Relaxed point defects in CdZn4Se4S (Imm2)

Each is one defect in a periodic cell, named by the atoms that it adds and removes. Nearby atoms may have rearranged, and its site needn't be the most stable one. Unless it was free, the lattice is the bulk crystal's, which may come from another functional.

Li in place of one Zn atom (Cd10LiS10Se40Zn39, charge +1), relaxed in r2SCAN:
100
Lattice="2.0147 -10.0553 8.5834 8.0588 0 -11.4445 6.0441 10.0553 8.5834" pbc="T T T"
S 6.056 0.026 -7.352
Se 10.056 4.035 -7.041
Zn 8.083 -3.621 -5.927
Cd 8.006 0.049 -5.725
Se 8.044 2.126 -4.152
Se 8.059 -2.083 -4.126
Se 12.078 6.015 -4.145
Se 8.165 -6.599 -3.656
Li 10.357 -5.614 -2.841
Zn 5.993 -2.027 -2.763
Zn 6.02 1.987 -2.769
Zn 10.057 2.01 -2.757
Zn 10.05 5.94 -2.753
Zn 10.107 -1.975 -2.71
Se 9.407 -7.727 -1.901
S 1.986 0.003 -1.571
S 6.035 -0.019 -1.575
S 10.07 0.039 -1.549
Se 6.032 -4.018 -1.307
Se 6.09 3.981 -1.324
Se 10.084 3.982 -1.289
Se 14.104 7.967 -1.309
Se 10.049 -3.884 -1.24
Cd 4.01 -0.026 -0.052
Zn 7.824 -8.046 0.03
Cd 8.044 -0.013 -0.025
Cd 12.062 0.013 0.022
Zn 12.054 8.072 0.047
Zn 4.022 -4.111 0.108
Zn 8.052 -4.064 0.113
Zn 12.074 -4.023 0.057
Zn 8.07 4.072 0.112
Zn 12.099 4.052 0.104
Se 8.041 -6.089 1.505
Se 4.049 -2.116 1.537
Se 4.071 2.124 1.496
Se 12.055 6.069 1.539
Se 3.994 -6.074 1.581
Se 8.034 -2.104 1.568
Se 12.071 -2.117 1.565
Se 8.066 2.102 1.557
Se 12.102 2.13 1.622
Se 8.066 6.046 1.561
Zn 14.08 -2.12 2.925
Zn 2.053 -1.981 2.896
Zn 10.051 -2.006 2.944
Zn 6.046 -5.982 2.954
Zn 10.029 -5.991 2.955
Zn 6.046 -1.973 2.964
Zn 14.088 1.829 3.008
Zn 6.072 1.989 2.95
Zn 10.055 1.982 2.97
Zn 6.051 5.951 2.961
Zn 10.047 5.97 3.008
Zn 2.479 2.016 3.246
S 13.998 -0.164 4.142
S 1.975 0.003 4.152
S 6.003 0.01 4.17
S 10.015 -0.015 4.157
Se 6.061 -7.97 4.376
Se 2.079 -3.971 4.389
Se 6.082 -3.982 4.375
Se 10.073 -4.003 4.391
Se 6.041 3.975 4.411
Se 10.086 3.975 4.43
Se 10.054 7.956 4.41
Cd 16.036 -0.07 5.604
Cd 12.007 -0.059 5.706
Cd 4.012 -0.038 5.74
Cd 8.017 -0.004 5.721
Zn 4.06 -8.058 5.788
Zn 4.128 -4.102 5.833
Zn 8.074 -4.089 5.82
Zn 4.04 4.071 5.839
Zn 8.051 4.081 5.839
Zn 8.043 8.055 5.819
Zn 11.978 3.968 5.981
Se 4.154 -6.082 7.187
Se 12.044 -2.151 7.297
Se 4.025 -2.133 7.295
Se 8.042 -2.124 7.285
Se 3.986 2.098 7.273
Se 7.966 2.114 7.295
Se 8.06 6.065 7.277
Se 11.821 1.993 7.351
Zn 6.083 -5.913 8.627
Zn 6.04 -1.985 8.695
Zn 10.03 -2.01 8.702
Zn 5.977 1.988 8.693
Zn 6.05 5.975 8.682
Zn 9.879 1.954 8.789
S 6.009 0.005 9.908
S 9.995 -0.046 9.95
Se 6.055 -3.985 10.132
Se 6.029 3.996 10.133
Cd 12.09 -0.006 11.373
Cd 7.986 -0.012 11.496
Zn 8.015 4.057 11.562
Se 8.047 -2.153 13.015
Se 8.024 2.113 13.059

Cu in place of one Cd atom (Cd4CuS5Se20Zn20, charge +1), loosely relaxed in r2SCAN:
50
Lattice="-8.0588 0 5.7223 2.0147 10.0553 2.8611 -4.0294 0 -11.4445" pbc="T T T"
Se -4.041 1.469 -9.887
Zn -6.072 1.849 -8.464
Se -6.015 3.918 -7.079
Se -2.013 8.607 -7.006
Cd -8.244 0.012 -5.676
Cd -4.049 0.003 -5.69
Zn -8.03 4.059 -5.644
Zn -4.046 4.089 -5.616
Zn -4.051 8.197 -5.602
Se -4.021 2.132 -4.15
Se -7.993 6.086 -4.214
Se -3.998 6.117 -4.239
S -4.138 10.051 -4.244
Se -8.09 2.138 -4.132
Zn -10.035 5.717 -3.044
Zn -1.993 1.93 -2.78
Zn -6.044 1.993 -2.769
Zn -5.992 5.997 -2.758
Zn -2.022 5.984 -2.787
Zn -10.081 1.892 -2.729
S -5.999 0.001 -1.568
S -10.001 0.022 -1.388
Se -10.11 4.004 -1.363
Se -6.03 4.003 -1.331
Se -2.047 3.96 -1.339
Se -6.063 7.942 -1.281
Se -2.008 7.918 -1.292
Zn -0.002 4.303 -0.167
Zn -8.056 4.109 0.045
Cd -7.932 0.013 0.059
Zn -4.047 4.069 0.131
Zn -4.029 8.074 0.081
Zn 0.021 8.09 0.065
Zn -8.04 8.203 0.138
S 0.107 10.026 1.324
Se -8.052 2.17 1.548
Se -0.034 6.026 1.537
Se -8.108 6.109 1.476
Se -4.024 6.067 1.536
Se -4.022 2.08 1.562
Cd -1.939 10.05 2.799
Zn -6.055 1.954 2.937
Zn -6.065 5.996 2.887
Zn -2.061 5.946 3
S -6.169 0.006 4.186
Se -6.016 3.985 4.368
Se -6.029 7.906 4.409
Se -1.996 7.946 4.412
Zn -4.025 8.118 5.792
Cu -6.05 10.044 8.286

Cu in place of one Cd atom (Cd4CuS5Se20Zn20, charge +3), relaxed in r2SCAN:
50
Lattice="-8.0588 0 5.7223 2.0147 10.0553 2.8611 -4.0294 0 -11.4445" pbc="T T T"
Se -4.032 1.263 -9.807
Zn -6.097 1.838 -8.432
Se -6.009 3.913 -7.099
Se -1.997 8.831 -6.95
Cd -4.033 0.006 -5.66
Zn -8.001 4.065 -5.659
Cd -8.215 0.009 -5.633
Zn -4.058 4.112 -5.634
Zn -4.078 8.206 -5.57
Se -4.031 2.161 -4.152
Se -7.974 6.061 -4.208
Se -4.006 6.122 -4.242
S -4.129 10.048 -4.212
Se -8.092 2.146 -4.13
Zn -10.024 5.551 -3.126
Zn -6.051 1.992 -2.774
Zn -2.01 1.983 -2.802
Zn -2.038 5.995 -2.805
Zn -10.043 1.854 -2.683
Zn -5.983 5.986 -2.741
S -5.994 0 -1.578
Se -10.107 3.96 -1.352
S -9.979 0.004 -1.342
Se -6.03 3.988 -1.317
Se -2.068 3.986 -1.344
Se -6.068 7.928 -1.269
Se -2.006 7.914 -1.285
Zn -0.019 4.447 -0.257
Cd -3.996 -0.001 -0.042
Zn -8.064 4.117 0.046
Cd -7.906 0.013 0.078
Zn -4.062 4.08 0.145
Zn -4.032 8.073 0.075
Zn 0.017 8.072 0.056
Zn -8.018 8.204 0.175
S 0.066 10.05 1.269
Se -0.027 6.044 1.546
Se -8.108 6.112 1.476
Se -4.021 6.081 1.539
Se -4.024 2.079 1.57
Se -8.044 2.175 1.559
Zn -6.07 5.99 2.874
Zn -6.066 1.974 2.958
Zn -2.065 5.941 2.999
Se -6.01 4.002 4.371
Se -6.024 7.901 4.412
Se -1.992 7.945 4.412
Zn -4.033 8.075 5.797
S -4.11 10.041 7.046
Cu -6.084 10.044 8.044

Cu in place of one Cd atom (Cd4CuS5Se20Zn20, charge +2, atomic moments summing to 0.8 μB), relaxed in r2SCAN:
50
Lattice="-8.0588 0 5.7223 2.0147 10.0553 2.8611 -4.0294 0 -11.4445" pbc="T T T"
Se -4.033 1.286 -9.805
Zn -6.098 1.841 -8.428
Se -6.011 3.916 -7.089
Se -1.988 8.858 -6.95
Cd -4.032 0.004 -5.658
Zn -8.013 4.064 -5.655
Cd -8.212 0.005 -5.63
Zn -4.054 4.104 -5.624
Zn -4.085 8.204 -5.572
Se -4.03 2.151 -4.155
Se -7.974 6.065 -4.203
Se -4 6.123 -4.246
S -4.128 10.046 -4.217
Se -8.091 2.147 -4.133
Zn -10.023 5.547 -3.128
Zn -6.047 1.997 -2.769
Zn -2.006 1.989 -2.802
Zn -2.032 5.997 -2.801
Zn -10.039 1.858 -2.682
Zn -5.977 5.98 -2.738
S -6.002 0.002 -1.579
Se -10.109 3.966 -1.354
S -9.982 0.004 -1.346
Se -6.026 3.99 -1.317
Se -2.066 3.982 -1.343
Se -6.067 7.926 -1.271
Se -2.009 7.912 -1.287
Zn -0.021 4.456 -0.257
Cd -4.009 0.006 -0.041
Zn -8.054 4.113 0.046
Cd -7.906 0.012 0.079
Zn -4.054 4.084 0.144
Zn -4.027 8.071 0.08
Zn 0.017 8.07 0.052
Zn -8.005 8.2 0.181
S 0.047 10.046 1.267
Se -8.113 6.103 1.475
Se -4.021 6.078 1.539
Se -4.024 2.083 1.572
Se -8.045 2.171 1.557
Se -0.03 6.042 1.551
Zn -6.064 5.996 2.871
Zn -6.065 1.975 2.954
Zn -2.072 5.937 3.001
Se -6.018 4.003 4.371
Se -6.027 7.9 4.412
Se -1.992 7.948 4.406
Zn -4.031 8.07 5.793
S -4.107 10.038 7.044
Cu -6.09 10.011 8.027

Cu in place of one Cd atom (Cd9CuS10Se40Zn40, charge -1), relaxed in r2SCAN:
100
Lattice="2.0147 -10.0553 8.5834 8.0588 0 -11.4445 6.0441 10.0553 8.5834" pbc="T T T"
S 6.048 -0.007 -7.306
Se 10.069 3.967 -7.062
Cd 8.058 -0.006 -5.765
Zn 8.063 -4.089 -5.631
Se 8.066 -6.067 -4.178
Se 8.056 -2.113 -4.168
Se 8.056 2.105 -4.166
Se 12.095 6.063 -4.178
Zn 6.039 -1.986 -2.77
Zn 10.072 -2.016 -2.768
Zn 6.034 1.982 -2.77
Zn 10.069 1.987 -2.772
Zn 10.09 5.97 -2.756
Zn 10.073 -6.065 -2.728
S 10.072 -0.012 -1.56
S 1.861 -0.004 -1.465
S 6.019 -0.001 -1.545
Se 10.07 -8.116 -1.44
Se 14.103 8.115 -1.439
Se 6.052 -3.986 -1.317
Se 10.077 -4.019 -1.323
Se 6.047 3.984 -1.32
Se 10.084 3.977 -1.308
Cd 3.933 -0.002 -0.052
Zn 8.134 -8.082 0.023
Cd 8.045 -0.005 -0.019
Cd 12.092 -0.001 -0.011
Zn 12.161 8.071 0.014
Zn 4.027 -4.074 0.095
Zn 8.067 -4.102 0.099
Zn 12.081 -4.078 0.106
Zn 8.058 4.077 0.096
Zn 12.109 4.079 0.116
Se 4.036 -6.066 1.543
Se 8.069 -6.095 1.531
Se 4.028 2.108 1.546
Se 8.063 6.062 1.545
Se 12.102 6.087 1.528
Se 4.025 -2.107 1.551
Se 8.063 -2.123 1.558
Se 12.113 -2.109 1.574
Se 8.069 2.109 1.564
Se 12.117 2.106 1.575
Cd 10.088 10.048 2.83
Zn 10.08 -5.981 2.948
Zn 1.942 -1.98 2.881
Zn 6.035 -2.006 2.944
Zn 10.082 -1.995 2.946
Zn 1.941 1.978 2.867
Zn 6.034 1.992 2.943
Zn 6.055 -6.002 2.96
Zn 14.132 -1.941 3.013
Zn 14.135 1.939 3.007
Zn 10.098 1.992 2.96
Zn 6.047 5.99 2.966
Zn 10.091 5.988 2.958
S 2.01 0.004 4.135
S 6.056 -0.006 4.156
S 10.11 -0.005 4.168
S 14.259 0.001 4.258
Se 6.024 -7.963 4.434
Se 2.01 -3.967 4.387
Se 6.044 -4.004 4.4
Se 10.081 -3.997 4.405
Se 6.052 3.989 4.4
Se 10.08 3.997 4.401
Se 10.056 7.951 4.434
Cd 4.017 -0.002 5.681
Cd 8.083 0.005 5.694
Cd 12.188 -0.002 5.674
Zn 4.019 -4.102 5.817
Zn 8.058 -4.091 5.81
Zn 4.024 4.089 5.807
Zn 8.067 4.103 5.827
Zn 12.103 4.082 5.818
Zn 4.005 -8.124 5.866
Zn 8.029 8.118 5.858
Se 4.028 -6.074 7.268
Se 4.028 -2.116 7.271
Se 8.061 -2.117 7.27
Se 12.094 -2.111 7.269
Se 4.028 2.112 7.271
Se 8.069 2.119 7.275
Se 12.101 2.108 7.271
Se 8.057 6.077 7.27
Zn 6.041 -5.975 8.684
Zn 6.041 -1.992 8.668
Zn 10.083 -2.002 8.661
Zn 6.048 2.025 8.672
Zn 10.092 1.994 8.672
Zn 6.045 6.062 8.721
S 6.042 0.013 9.87
S 10.072 -0.005 9.876
Se 6.044 -3.983 10.13
Se 6.049 4.02 10.124
Cd 8.057 0.009 11.429
Zn 8.064 4.088 11.548
Se 8.055 -2.104 13.001
Se 8.063 2.119 13.001
Cu 8.059 0.005 17.059

Cu in place of one Cd atom (Cd9CuS10Se40Zn40, atomic moments summing to 0.8 μB), relaxed in r2SCAN:
100
Lattice="2.0147 -10.0553 8.5834 8.0588 0 -11.4445 6.0441 10.0553 8.5834" pbc="T T T"
S 6.04 -0.02 -7.277
Se 10.065 3.97 -7.057
Cd 8.057 -0.019 -5.738
Zn 8.067 -4.096 -5.624
Se 8.075 -6.088 -4.179
Se 8.052 -2.131 -4.155
Se 8.052 2.099 -4.16
Se 12.069 6.043 -4.184
Zn 10.09 -6.078 -2.759
Zn 6.035 -1.998 -2.759
Zn 10.072 -2.032 -2.764
Zn 6.037 1.983 -2.761
Zn 10.066 1.975 -2.771
Zn 10.062 5.942 -2.751
S 10.059 -0.028 -1.56
S 1.842 0.043 -1.475
S 5.999 -0.005 -1.545
Se 10.109 -8.142 -1.411
Se 14.047 8.113 -1.413
Se 10.072 -4.057 -1.326
Se 6.045 -3.996 -1.312
Se 6.043 3.984 -1.314
Se 10.086 3.959 -1.296
Zn 8.111 -8.114 0.045
Cd 3.941 0.012 -0.036
Cd 8.033 -0.01 -0.021
Cd 12.082 -0.006 -0.023
Zn 4.023 -4.075 0.095
Zn 8.063 -4.112 0.098
Zn 12.08 -4.092 0.094
Zn 8.056 4.069 0.102
Zn 12.111 4.072 0.121
Zn 12.095 8.053 0.076
Se 4.038 -6.068 1.537
Se 8.077 -6.112 1.522
Se 4.013 -2.104 1.548
Se 8.055 6.058 1.545
Se 8.06 -2.133 1.551
Se 12.096 -2.118 1.558
Se 4.027 2.116 1.556
Se 8.074 2.099 1.564
Se 12.132 2.088 1.587
Se 12.087 6.068 1.556
Zn 1.955 -1.959 2.889
Zn 6.037 -2.004 2.942
Zn 10.073 -2.003 2.948
Zn 1.986 1.972 2.929
Zn 6.043 1.989 2.947
Zn 6.055 -6.003 2.953
Zn 10.078 -5.989 2.954
Zn 14.113 -2 2.972
Zn 14.16 1.929 3
Zn 10.099 1.99 2.965
Zn 6.04 5.969 2.96
Zn 10.063 5.988 2.975
S 14.275 -0.058 4.249
S 2.016 -0.006 4.163
S 6.058 -0.009 4.155
S 10.119 -0.01 4.168
Se 6.033 -7.961 4.431
Se 1.995 -3.961 4.369
Se 6.041 -4.006 4.386
Se 10.066 -4.006 4.403
Se 6.047 3.983 4.403
Se 10.083 3.996 4.409
Se 10.042 7.96 4.454
Cd 4.038 -0.009 5.698
Cd 8.083 0.006 5.694
Cd 12.173 -0.028 5.689
Zn 4.017 -8.072 5.833
Zn 4.016 -4.075 5.798
Zn 8.046 -4.093 5.813
Zn 4.023 4.069 5.803
Zn 8.062 4.1 5.823
Zn 12.104 4.079 5.82
Zn 8.009 8.12 5.855
Se 4.031 -6.052 7.252
Se 4.021 -2.121 7.274
Se 8.049 -2.116 7.265
Se 12.081 -2.135 7.279
Se 4.025 2.107 7.274
Se 8.068 2.124 7.274
Se 12.109 2.095 7.265
Se 8.048 6.086 7.271
Zn 6.041 -5.968 8.682
Zn 6.037 -1.991 8.667
Zn 10.06 -2.009 8.665
Zn 6.046 2.028 8.665
Zn 10.09 1.991 8.668
Zn 6.023 6.051 8.676
S 6.033 0.018 9.864
S 10.068 -0.008 9.869
Se 6.041 -3.983 10.127
Se 6.046 4.041 10.118
Cd 8.049 0.001 11.41
Cd 12.078 -0.008 11.422
Zn 8.065 4.093 11.529
Se 8.05 -2.112 12.989
Se 8.066 2.121 12.985
Cu 8.06 -0.017 17.094

P in place of one S atom (Cd5PS4Se20Zn20, charge +1), relaxed in r2SCAN:
50
Lattice="-8.0588 0 5.7223 2.0147 10.0553 2.8611 -4.0294 0 -11.4445" pbc="T T T"
Se -4.094 2.013 -9.953
Zn -6.09 1.984 -8.501
S -6.04 0.009 -7.264
Se -6.068 4.003 -7.091
Se -1.991 7.85 -7.031
Cd -8.079 0.016 -5.756
Cd -4.065 0.166 -5.698
Zn -4.075 4.195 -5.702
Zn -8.043 4.071 -5.63
Zn -3.986 8.111 -5.638
Se -8.113 2.113 -4.177
Se -4.16 2.297 -4.194
Se -8.004 6.051 -4.174
Se -4.012 6.134 -4.161
Zn -1.975 5.548 -3.058
Zn -2.152 1.927 -2.86
Zn -10.127 1.961 -2.8
Zn -9.998 5.863 -2.76
Cd -9.93 9.925 -2.838
Zn -6.129 2.036 -2.749
Zn -6.023 5.998 -2.712
S -6.226 0.127 -1.441
Se -10.075 3.926 -1.303
Se -2.02 3.921 -1.324
Se -6.05 4.022 -1.298
Se -5.964 7.986 -1.283
Se -1.71 8.556 -0.728
Cd -4.077 0.013 -0.061
Zn 0.032 3.986 0.038
Cd -8.232 0.03 0.07
Zn -8.049 4.062 0.092
Zn -4.04 4.086 0.095
Zn -8.026 8.075 0.066
Zn -4.029 8.231 0.232
Zn 0.535 7.811 0.318
P -0.469 9.831 0.86
S -8.147 10.037 1.298
Se -4.052 2.105 1.537
Se -8.007 6.075 1.536
Se -3.98 6.1 1.481
Se -8.118 2.147 1.598
Se 0.064 5.869 1.592
Zn -6.069 1.982 2.915
Zn -5.959 5.903 2.919
Zn -2.016 5.993 2.934
Se -5.876 7.875 4.342
Se -6.02 3.956 4.38
Se -1.931 7.947 4.391
Zn -3.911 8.008 5.779
S -4.043 10.021 6.963

P in place of one S atom (Cd5PS4Se20Zn20, charge +3, atomic moments summing to 1.3 μB), relaxed in r2SCAN:
50
Lattice="-8.0588 0 5.7223 2.0147 10.0553 2.8611 -4.0294 0 -11.4445" pbc="T T T"
Se -4.041 2.169 -9.847
Zn -6.042 2.041 -8.436
Se -6.056 4.014 -7.023
Se -2.016 7.88 -6.973
Cd -8.024 0.002 -5.765
Zn -3.998 4.223 -5.77
Zn -8.026 4.061 -5.565
Zn -4.03 8.021 -5.586
S -4.055 10.053 -4.485
Se -4 2.194 -4.414
Se -4.045 6.036 -4.168
Se -7.997 2.067 -4.133
Se -8.031 6.049 -4.137
Cd -2.034 10.039 -3.009
Zn -5.897 2.119 -2.907
Zn -1.987 5.837 -2.901
Zn -10.03 2.043 -2.773
Zn -2.185 2.117 -2.807
Zn -10.049 5.987 -2.804
Zn -6.036 5.976 -2.713
Cd -9.678 10.049 -2.545
S -5.17 0.001 -1.876
Se -2.016 7.837 -1.523
Se -10.026 4.021 -1.357
Se -6.02 3.957 -1.316
Se -2.031 3.988 -1.284
Se -6.001 7.975 -1.291
Zn -3.93 7.947 -0.033
Zn -8.042 4.047 0.06
Zn 0.009 4.098 0.079
Zn -4.05 4.157 0.093
Zn -0.171 7.926 0.056
Zn -8.005 7.987 0.097
Cd -3.97 0.02 0.543
P -1.023 10.05 0.907
S -8.009 10.041 1.233
Se -8.007 5.998 1.525
Se -4.053 6.119 1.564
Se -0.024 6.052 1.574
Se -8.121 2.136 1.656
Se -4.057 2.267 1.667
Zn -2.047 5.94 2.925
Zn -6.093 2.05 3.037
Zn -6.058 5.987 2.99
Cd -6.465 10.052 3.145
S -6.07 0.009 4.16
Se -6.019 4.028 4.466
Se -2.04 7.812 4.514
Se -6.104 7.924 4.532
Zn -4.07 8.024 5.896

P in place of one S atom (Cd5PS4Se20Zn20, charge +2, atomic moments summing to 0.6 μB), loosely relaxed in r2SCAN:
50
Lattice="-8.0588 0 5.7223 2.0147 10.0553 2.8611 -4.0294 0 -11.4445" pbc="T T T"
Se -4.038 2.164 -9.851
Zn -6.045 2.046 -8.438
S -6.069 0.004 -7.349
Se -6.06 4.022 -7.036
Se -2.024 7.873 -6.979
Zn -4.006 4.2 -5.763
Zn -8.024 4.055 -5.571
Zn -4.041 8.018 -5.579
Se -3.99 2.194 -4.411
Se -4.046 6.032 -4.182
Se -7.993 2.064 -4.134
Se -8.035 6.048 -4.148
Cd -2.031 10.045 -2.999
Zn -5.88 2.101 -2.905
Zn -1.996 5.843 -2.891
Cd -6.01 10.054 -2.902
Zn -10.027 2.034 -2.769
Zn -2.197 2.082 -2.757
Zn -10.062 5.975 -2.816
Zn -6.034 5.967 -2.727
Cd -9.686 10.044 -2.545
S -5.15 0.003 -1.877
Se -2.014 7.842 -1.541
Se -10.028 4.016 -1.366
Se -6.025 3.952 -1.32
Se -2.031 3.998 -1.292
Se -5.999 7.967 -1.301
Zn -3.911 7.976 -0.045
Zn -8.049 4.038 0.066
Zn 0.005 4.095 0.075
Zn -4.045 4.193 0.085
Zn -8.008 7.982 0.096
Zn -0.215 7.963 0.105
Cd -3.916 0.047 0.559
P -0.988 10.046 0.949
S -8.003 10.036 1.232
Se -8.011 5.997 1.517
Se -0.029 6.037 1.557
Se -4.057 6.146 1.563
Se -8.126 2.133 1.661
Se -4.057 2.299 1.665
Zn -2.048 5.942 2.915
Zn -6.096 2.044 3.029
Zn -6.064 5.989 2.993
Cd -6.467 10.04 3.162
S -6.068 0.005 4.158
Se -6.019 4.019 4.457
Se -2.04 7.824 4.5
Se -6.122 7.912 4.547
Zn -4.07 8.026 5.883

P in place of one S atom (Cd10PS9Se40Zn40, charge -1), relaxed in r2SCAN:
100
Lattice="2.0147 -10.0553 8.5834 8.0588 0 -11.4445 6.0441 10.0553 8.5834" pbc="T T T"
S 6.054 0 -7.294
Se 10.073 3.995 -7.052
Cd 8.062 0.003 -5.718
Zn 8.049 -4.085 -5.64
Se 8.072 -6.07 -4.182
Se 8.055 -2.138 -4.193
Se 8.051 2.146 -4.198
Se 12.094 6.067 -4.175
Zn 10.08 -5.977 -2.759
Zn 6.055 -1.977 -2.793
Zn 6.059 1.985 -2.79
Zn 10.069 5.976 -2.772
Zn 10.081 -1.954 -2.748
Zn 10.067 1.945 -2.749
S 2.001 -0.005 -1.579
S 6.013 0.002 -1.575
P 10.073 -0.003 -1.593
Se 10.075 -7.959 -1.312
Se 6.043 -3.979 -1.335
Se 10.079 -4.008 -1.331
Se 6.043 3.985 -1.328
Se 10.072 4.007 -1.335
Se 14.104 7.934 -1.305
Cd 8.137 0.001 -0.091
Cd 12.007 -0.004 -0.09
Cd 4.024 0 -0.034
Zn 8.057 -8.059 0.081
Zn 4.036 -4.075 0.084
Zn 8.066 -4.063 0.077
Zn 12.078 -4.071 0.093
Zn 8.064 4.068 0.085
Zn 12.072 4.06 0.093
Zn 12.083 8.058 0.086
Se 4.031 -6.066 1.528
Se 8.055 -6.058 1.514
Se 8.042 -2.111 1.55
Se 8.062 6.065 1.529
Se 12.081 6.059 1.527
Se 4.028 -2.112 1.553
Se 12.102 -2.112 1.557
Se 4.022 2.11 1.558
Se 8.038 2.111 1.553
Se 12.101 2.104 1.558
Zn 6.053 -5.97 2.937
Zn 10.063 -5.957 2.937
Zn 6.053 -2.002 2.947
Zn 10.069 -1.997 2.919
Zn 14.094 -2.008 2.94
Zn 6.045 1.996 2.948
Zn 10.065 1.996 2.915
Zn 14.096 1.995 2.946
Zn 6.045 5.973 2.934
Zn 2.018 -1.993 2.952
Zn 2.012 1.99 2.958
Zn 10.073 5.966 2.953
S 10.068 0.001 4.139
S 14.106 -0.006 4.147
S 2.017 -0.004 4.162
S 6.032 -0.003 4.154
Se 6.047 -7.939 4.397
Se 2.015 -4.002 4.392
Se 6.049 -4.005 4.392
Se 10.075 -3.979 4.393
Se 6.046 4.002 4.393
Se 10.077 3.984 4.4
Se 10.069 7.936 4.404
Cd 4.028 -0.002 5.732
Cd 8.057 -0.003 5.685
Cd 12.08 0.005 5.68
Zn 4.035 -8.06 5.797
Zn 4.041 -4.101 5.804
Zn 8.062 -4.094 5.804
Zn 4.032 4.093 5.805
Zn 8.06 4.074 5.811
Zn 12.098 4.09 5.807
Zn 8.055 8.051 5.801
Se 4.033 -6.08 7.262
Se 4.041 -2.151 7.253
Se 8.063 -2.12 7.259
Se 12.087 -2.098 7.262
Se 4.034 2.144 7.255
Se 8.064 2.108 7.267
Se 12.089 2.115 7.264
Se 8.059 6.061 7.262
Zn 6.05 -5.976 8.679
Zn 6.039 -1.986 8.658
Zn 10.068 -2.001 8.657
Zn 6.031 1.983 8.657
Zn 10.075 1.989 8.668
Zn 6.044 5.962 8.684
S 6.075 -0.001 9.872
S 10.088 -0.006 9.87
Se 6.041 -3.987 10.114
Se 6.04 3.979 10.121
Cd 8.062 -0.002 11.411
Cd 12.099 -0.005 11.416
Zn 8.058 4.076 11.526
Se 8.06 -2.117 12.989
Se 8.063 2.11 12.994
Cd 8.054 -0.012 17.139

P in place of one S atom (Cd10PS9Se40Zn40, atomic moments summing to 0.6 μB), relaxed in r2SCAN:
100
Lattice="2.0147 -10.0553 8.5834 8.0588 0 -11.4445 6.0441 10.0553 8.5834" pbc="T T T"
S 6.052 0.005 -7.28
Se 10.062 3.985 -7.036
Cd 8.056 0 -5.716
Zn 8.047 -4.083 -5.631
Se 8.059 -6.072 -4.187
Se 8.048 -2.13 -4.169
Se 8.053 2.13 -4.164
Se 12.087 6.069 -4.175
Zn 10.068 -6.01 -2.768
Zn 6.025 -1.999 -2.798
Zn 6.027 2.011 -2.793
Zn 10.066 6.015 -2.772
Zn 10.033 -2.018 -2.692
Zn 10.035 2.036 -2.678
S 1.987 -0.002 -1.58
S 5.961 0.004 -1.601
P 10.089 -0.002 -1.573
Se 10.067 -7.968 -1.303
Se 6.032 -3.986 -1.328
Se 10.056 -4.049 -1.314
Se 6.03 3.993 -1.323
Se 10.067 4.058 -1.305
Se 14.1 7.937 -1.301
Cd 8.009 0.012 -0.119
Cd 12.096 0.005 -0.103
Cd 3.982 0.002 -0.019
Zn 8.052 -8.057 0.091
Zn 4.022 -4.077 0.089
Zn 8.04 -4.085 0.099
Zn 12.071 -4.08 0.102
Zn 8.042 4.089 0.097
Zn 12.091 4.077 0.106
Zn 12.086 8.065 0.092
Se 4.026 -6.059 1.538
Se 8.048 -6.065 1.547
Se 8.049 -2.092 1.525
Se 12.085 -2.103 1.545
Se 8.043 2.102 1.533
Se 12.091 2.104 1.549
Se 12.079 6.07 1.543
Se 4.019 -2.112 1.554
Se 4.015 2.112 1.559
Se 8.04 6.066 1.553
Zn 6.036 -1.985 2.944
Zn 10.065 -1.988 2.93
Zn 14.086 -1.998 2.942
Zn 6.032 1.99 2.949
Zn 10.063 1.995 2.923
Zn 14.093 1.989 2.945
Zn 6.035 -5.959 2.956
Zn 10.064 -5.962 2.961
Zn 2.01 -1.992 2.959
Zn 2.004 1.987 2.962
Zn 6.02 5.967 2.965
Zn 10.063 5.964 2.956
S 10.061 0.005 4.147
S 2.006 -0.003 4.169
S 6.022 0.001 4.167
S 14.092 -0.004 4.154
Se 6.029 -7.933 4.398
Se 2.008 -3.991 4.406
Se 6.029 -3.98 4.405
Se 10.064 -3.974 4.398
Se 6.03 3.981 4.414
Se 10.066 3.983 4.399
Se 10.053 7.937 4.402
Cd 4.01 -0.009 5.733
Cd 8.053 0.002 5.699
Cd 12.074 0.016 5.694
Zn 4.028 -8.056 5.805
Zn 4.014 -4.087 5.831
Zn 8.047 -4.083 5.812
Zn 4.009 4.08 5.829
Zn 8.055 4.077 5.817
Zn 12.09 4.085 5.806
Zn 8.048 8.051 5.806
Se 4.026 -6.074 7.267
Se 3.999 -2.126 7.302
Se 8.051 -2.118 7.269
Se 12.08 -2.086 7.282
Se 3.993 2.113 7.304
Se 8.056 2.116 7.278
Se 12.085 2.125 7.276
Se 8.052 6.063 7.263
Zn 6.039 -5.971 8.685
Zn 6.036 -1.992 8.669
Zn 10.057 -2 8.673
Zn 6.03 1.998 8.665
Zn 10.073 1.995 8.676
Zn 6.043 5.968 8.687
S 6.113 0.004 9.871
S 10.087 0 9.876
Se 6.028 -3.99 10.129
Se 6.043 3.989 10.129
Cd 8.09 0.002 11.44
Cd 12.092 -0.001 11.42
Zn 8.064 4.086 11.538
Se 8.049 -2.118 13.003
Se 8.058 2.121 13.002
Cd 8.043 -0.015 17.141
